Relaxed surfaces of TlGaFO4H3 (Cmc21)

Miller indices refer to the conventional cell with roughly a = 3.2 Å, b = 33.8 Å, c = 3.9 Å. A slab's termination, or an adsorbate's site, needn't be the most stable one. Unless it was free, the lattice is the bulk crystal's, which may come from another functional.

A (010) slab (2 F, 2 Ga, 6 H, 8 O and 2 Tl atoms), relaxed in r2SCAN+rVV10 with the first 10 atoms held:
20
Lattice="3.2035 0 0 0 3.9675 0 0 0 29.3901" pbc="T T F"
O 1.602 1.927 11.864
H 1.602 1.217 12.534
H 1.602 3.22 12.968
O 1.602 3.9 13.676
H 1.602 3.391 14.496
H 1.602 1.407 14.894
O 1.602 1.916 15.714
H 1.602 1.236 16.422
H 1.602 3.201 16.856
O 1.602 3.911 17.526
F 0 3.895 7.092
Tl 1.602 3.883 8.582
O 1.602 1.901 9.314
O 0 3.878 10.309
Ga 0 1.901 10.661
Ga 0 3.884 18.729
O 0 1.894 19.082
O 1.602 3.884 20.076
Tl 1.602 1.9 20.808
F 0 1.912 22.298

A (010) slab (2 F, 2 Ga, 6 H, 8 O and 2 Tl atoms), relaxed in r2SCAN+rVV10 with the first 6 atoms held:
20
Lattice="3.2035 0 0 0 3.9675 0 0 0 29.696" pbc="T T F"
O 0 3.893 12.359
Tl 0 1.885 13.1
F 1.602 2.573 14.496
F 0 0.589 15.2
Tl 1.602 3.869 16.596
O 1.602 1.909 17.337
H 0 1.575 7.178
O 0 1.928 8.067
H 0 1.155 8.687
H 0 3.177 9.154
O 0 3.91 9.812
Ga 1.602 3.888 11.025
O 1.602 1.903 11.386
O 0 3.887 18.31
Ga 0 1.904 18.671
O 1.602 1.926 19.884
H 1.602 1.194 20.542
H 1.602 3.139 21.009
O 1.602 3.912 21.629
H 1.602 3.559 22.518

A (010) slab (4 F, 4 Ga, 12 H, 16 O and 4 Tl atoms), relaxed in r2SCAN+rVV10 with the first 22 atoms held:
40
Lattice="3.2035 0 0 0 3.9675 0 0 0 45.3908" pbc="T T F"
F 1.602 2.573 14.496
F 0 0.589 15.2
Tl 1.602 3.869 16.596
O 1.602 1.909 17.337
O 0 3.885 18.266
Ga 0 1.901 18.649
O 1.602 1.927 19.864
H 1.602 1.217 20.534
H 1.602 3.22 20.968
O 1.602 3.9 21.677
H 1.602 3.391 22.496
H 1.602 1.407 22.895
O 1.602 1.916 23.714
H 1.602 1.236 24.422
H 1.602 3.201 24.857
O 1.602 3.911 25.527
Ga 0 3.885 26.742
O 0 1.901 27.125
O 1.602 3.893 28.054
Tl 1.602 1.885 28.795
F 0 2.573 30.19
F 1.602 0.589 30.895
H 0 1.518 7.164
O 0 1.875 8.052
H 0 1.104 8.674
H 0 3.126 9.133
O 0 3.855 9.796
Ga 1.602 3.831 11.013
O 1.602 1.846 11.386
O 0 3.835 12.334
Tl 0 1.829 13.1
Tl 0 3.812 32.291
O 0 1.851 33.057
O 1.602 3.83 34.005
Ga 1.602 1.847 34.378
O 0 1.872 35.595
H 0 1.142 36.257
H 0 3.088 36.717
O 0 3.858 37.339
H 0 3.502 38.227
